Relaxed surfaces of SnTi2O6 (P42/mnm)

Miller indices refer to the conventional cell with roughly a = 4.7 Å, c = 9.1 Å. A slab's termination, or an adsorbate's site, needn't be the most stable one. Unless it was free, the lattice is the bulk crystal's, which may come from another functional.

A (100) slab with H added as an adsorbate (1 H, 48 O, 8 Sn and 16 Ti atoms, net moment 1 μB), relaxed in r2SCAN with the first 24 atoms held:
73
Lattice="-9.3069 0 0 -4.6535 -9.114 0 0 0 23.5424" pbc="T T F"
O -8.699 -7.506 6.031
O -4.05 -7.506 6.03
O -8.696 -1.609 6.034
O -4.047 -1.609 6.03
O -8.445 -4.557 6.122
O -3.796 -4.556 6.118
Ti -9.075 -6.024 7.021
Ti -4.424 -6.023 7.021
Ti -9.075 -3.092 7.024
Ti -4.424 -3.091 7.023
Sn -9.26 0 7.073
Sn -4.607 0 7.072
O -10.272 -4.558 7.74
O -5.617 -4.557 7.743
O -10.371 -7.573 7.887
O -5.717 -7.572 7.888
O -5.711 -1.542 7.894
O -1.062 -1.542 7.89
O -7.923 -6.126 8.445
O -3.271 -6.124 8.442
O -7.923 -2.992 8.446
O -3.27 -2.992 8.443
O -7.893 0 8.557
O -3.239 -0.001 8.555
Ti -6.905 -7.685 9.319
Ti -11.518 -7.633 9.346
Sn -11.516 -4.563 9.317
Sn -6.891 -4.543 9.304
Ti -6.852 -1.492 9.368
Ti -2.19 -1.506 9.378
O -10.62 -6.153 10.243
O -5.98 -6.131 10.211
O -10.63 -2.979 10.248
O -5.973 -2.972 10.232
O -1.345 -0.002 10.242
O -10.667 -9.11 10.252
O -8.294 -7.511 10.837
O -8.325 -4.566 10.83
O -3.657 -4.577 10.825
O -8.301 -1.603 10.828
O -3.654 -1.596 10.821
O -12.934 -7.492 10.86
Ti -4.667 -6.032 11.514
Ti -9.212 -6.04 11.685
Ti -9.198 -3.071 11.695
Ti -4.525 -3.073 11.697
Sn -9.165 -0.002 11.727
Sn -4.538 0.001 11.719
O -10.251 -4.573 12.516
O -5.592 -4.549 12.453
O -10.271 -7.554 12.615
O -5.606 -7.557 12.552
O -5.588 -1.577 12.613
O -0.935 -1.556 12.614
O -8.065 -6.113 13.245
O -8.053 -3.002 13.187
O -3.378 -3.032 13.189
O -12.582 -9.106 13.348
O -7.949 -9.11 13.308
O -3.589 -6.079 13.383
Sn -6.932 -4.553 13.948
Ti -6.741 -7.63 13.971
H -4.34 -6.117 14.025
Sn -11.539 -4.514 14.041
Ti -6.737 -1.495 14.027
Ti -2.089 -1.439 14.024
Ti -11.355 -7.702 14.069
O -6.11 -9.075 14.906
O -6.109 -6.138 14.875
O -11.008 -6.164 15.021
O -6.362 -2.967 15.025
O -6.068 -0.029 14.951
O -1.702 -2.897 15.066

A (100) slab with H added as an adsorbate (1 H, 48 O, 8 Sn and 16 Ti atoms, net moment 1 μB), relaxed in r2SCAN with the first 24 atoms held:
73
Lattice="-9.3069 0 0 -4.6535 -9.114 0 0 0 23.5424" pbc="T T F"
O -8.699 -7.506 6.031
O -4.05 -7.506 6.03
O -8.696 -1.609 6.034
O -4.047 -1.609 6.03
O -8.445 -4.557 6.122
O -3.796 -4.556 6.118
Ti -9.075 -6.024 7.021
Ti -4.424 -6.023 7.021
Ti -9.075 -3.092 7.024
Ti -4.424 -3.091 7.023
Sn -9.26 0 7.073
Sn -4.607 0 7.072
O -10.272 -4.558 7.74
O -5.617 -4.557 7.743
O -10.371 -7.573 7.887
O -5.717 -7.572 7.888
O -5.711 -1.542 7.894
O -1.062 -1.542 7.89
O -7.923 -6.126 8.445
O -3.271 -6.124 8.442
O -7.923 -2.992 8.446
O -3.27 -2.992 8.443
O -7.893 0 8.557
O -3.239 -0.001 8.555
Sn -11.526 -4.565 9.311
Sn -6.867 -4.552 9.317
Ti -2.221 -1.48 9.344
Ti -11.517 -7.633 9.355
Ti -6.883 -7.629 9.35
Ti -6.871 -1.49 9.364
O -10.643 -6.147 10.246
O -5.978 -6.149 10.241
O -10.645 -2.975 10.242
O -5.979 -2.966 10.247
O -1.374 -0.002 10.239
O -10.673 -9.111 10.251
O -12.964 -7.52 10.819
O -8.311 -7.52 10.814
O -8.325 -4.553 10.793
O -3.685 -4.563 10.804
O -8.308 -1.595 10.819
O -3.658 -1.596 10.819
Ti -4.583 -6.048 11.636
Ti -9.247 -3.085 11.641
Sn -9.189 -9.108 11.713
Ti -9.2 -6.015 11.675
Ti -4.532 -3.077 11.671
Sn -9.201 -0.006 11.708
O -10.221 -4.552 12.529
O -5.553 -4.565 12.509
O -10.259 -7.552 12.614
O -5.591 -7.552 12.603
O -5.606 -1.564 12.608
O -0.938 -1.558 12.61
O -8.041 -6.112 13.172
O -3.372 -6.111 13.163
O -8.03 -3.011 13.169
O -3.393 -3.004 13.166
O -7.977 -9.112 13.328
O -7.947 -0.002 13.322
Ti -11.506 -7.54 13.911
Ti -6.855 -1.578 13.908
Ti -6.758 -7.639 14.011
Sn -6.93 -4.581 13.977
Sn -11.593 -4.534 13.996
Ti -2.102 -1.464 14.017
O -6.153 -9.109 14.935
O -11.04 -6.187 15.025
O -6.371 -6.175 15.041
O -6.373 -2.937 15.013
O -6.265 -0.007 15.038
O -1.739 -2.93 15.052
H -5.644 -0.005 15.771

A (100) slab with H added as an adsorbate (1 H, 48 O, 8 Sn and 16 Ti atoms, net moment 1 μB), relaxed in r2SCAN with the first 24 atoms held:
73
Lattice="-9.3069 0 0 -4.6535 -9.114 0 0 0 23.5424" pbc="T T F"
O -8.699 -7.506 6.031
O -4.05 -7.506 6.03
O -8.696 -1.609 6.034
O -4.047 -1.609 6.03
O -8.445 -4.557 6.122
O -3.796 -4.556 6.118
Ti -9.075 -6.024 7.021
Ti -4.424 -6.023 7.021
Ti -9.075 -3.092 7.024
Ti -4.424 -3.091 7.023
Sn -9.26 0 7.073
Sn -4.607 0 7.072
O -10.272 -4.558 7.74
O -5.617 -4.557 7.743
O -10.371 -7.573 7.887
O -5.717 -7.572 7.888
O -5.711 -1.542 7.894
O -1.062 -1.542 7.89
O -7.923 -6.126 8.445
O -3.271 -6.124 8.442
O -7.923 -2.992 8.446
O -3.27 -2.992 8.443
O -7.893 0 8.557
O -3.239 -0.001 8.555
Ti -11.542 -7.645 9.332
Sn -11.526 -4.556 9.312
Sn -6.864 -4.56 9.324
Ti -2.216 -1.479 9.349
Ti -6.866 -7.621 9.36
Ti -6.875 -1.503 9.357
O -10.687 -9.109 10.239
O -5.977 -6.155 10.246
O -10.646 -2.973 10.248
O -1.368 -0.003 10.247
O -10.632 -6.137 10.254
O -5.981 -2.97 10.252
O -12.968 -7.519 10.819
O -8.302 -7.513 10.827
O -8.316 -4.559 10.822
O -3.682 -4.559 10.812
O -8.323 -1.597 10.8
O -3.66 -1.604 10.81
Sn -9.221 -9.112 11.669
Ti -9.253 -6.037 11.65
Ti -4.533 -6.033 11.661
Ti -9.22 -3.088 11.656
Ti -4.546 -3.056 11.682
Sn -9.183 -0.013 11.712
O -10.21 -4.556 12.539
O -5.561 -4.566 12.512
O -5.62 -7.578 12.603
O -10.229 -7.546 12.621
O -5.589 -1.558 12.611
O -0.947 -1.554 12.622
O -3.406 -6.117 13.174
O -8.059 -2.951 13.157
O -3.386 -3.001 13.186
O -12.596 -9.106 13.308
O -8 -6.12 13.254
O -3.301 -0.011 13.255
Ti -6.868 -7.714 13.88
Sn -6.984 -4.499 13.909
Ti -11.408 -7.645 14.016
Sn -11.605 -4.564 13.979
Ti -6.751 -1.459 14.019
Ti -2.09 -1.496 14.032
O -10.787 -9.112 14.939
O -6.206 -9.066 14.925
O -6.382 -2.965 15.024
O -1.708 -2.954 15.037
O -11.079 -6.17 15.053
O -6.401 -6.112 15.114
H -5.767 -6.063 15.834

A (100) slab (48 O, 8 Sn and 16 Ti atoms), relaxed in r2SCAN with the first 24 atoms held:
72
Lattice="-9.3069 0 0 -4.6535 -9.114 0 0 0 23.5424" pbc="T T F"
O -8.699 -7.506 6.031
O -4.05 -7.506 6.03
O -8.696 -1.609 6.034
O -4.047 -1.609 6.03
O -8.445 -4.557 6.122
O -3.796 -4.556 6.118
Ti -9.075 -6.024 7.021
Ti -4.424 -6.023 7.021
Ti -9.075 -3.092 7.024
Ti -4.424 -3.091 7.023
Sn -9.26 0 7.073
Sn -4.607 0 7.072
O -10.272 -4.558 7.74
O -5.617 -4.557 7.743
O -10.371 -7.573 7.887
O -5.717 -7.572 7.888
O -5.711 -1.542 7.894
O -1.062 -1.542 7.89
O -7.923 -6.126 8.445
O -3.271 -6.124 8.442
O -7.923 -2.992 8.446
O -3.27 -2.992 8.443
O -7.893 0 8.557
O -3.239 -0.001 8.555
Sn -11.525 -4.558 9.317
Sn -6.872 -4.558 9.318
Ti -11.518 -7.622 9.353
Ti -6.862 -7.622 9.356
Ti -6.861 -1.492 9.361
Ti -2.212 -1.492 9.356
O -10.654 -6.151 10.236
O -5.999 -6.151 10.236
O -10.652 -2.965 10.233
O -5.998 -2.965 10.235
O -6.027 0.001 10.24
O -1.375 -0.002 10.24
O -12.98 -7.521 10.805
O -8.324 -7.522 10.809
O -8.352 -4.56 10.802
O -3.702 -4.557 10.798
O -8.327 -1.594 10.804
O -3.675 -1.594 10.804
Ti -9.191 -6.05 11.681
Ti -4.535 -6.047 11.682
Ti -9.19 -3.065 11.684
Ti -4.537 -3.065 11.687
Sn -9.2 0 11.723
Sn -4.546 -0.001 11.724
O -10.22 -4.556 12.482
O -5.567 -4.557 12.482
O -10.251 -7.55 12.597
O -5.596 -7.548 12.597
O -5.599 -1.569 12.597
O -0.943 -1.568 12.597
O -8.046 -6.1 13.154
O -3.389 -6.098 13.152
O -8.044 -3.016 13.151
O -3.392 -3.017 13.154
O -7.946 -0.001 13.299
O -3.293 -0.001 13.3
Ti -11.404 -7.649 14.019
Ti -6.75 -7.647 14.017
Sn -11.585 -4.558 13.968
Sn -6.935 -4.559 13.966
Ti -6.752 -1.467 14.02
Ti -2.096 -1.465 14.02
O -6.123 -0.001 14.921
O -1.467 0 14.92
O -11.023 -6.166 15.008
O -6.37 -6.166 15.008
O -6.378 -2.95 15.01
O -1.718 -2.948 15.008
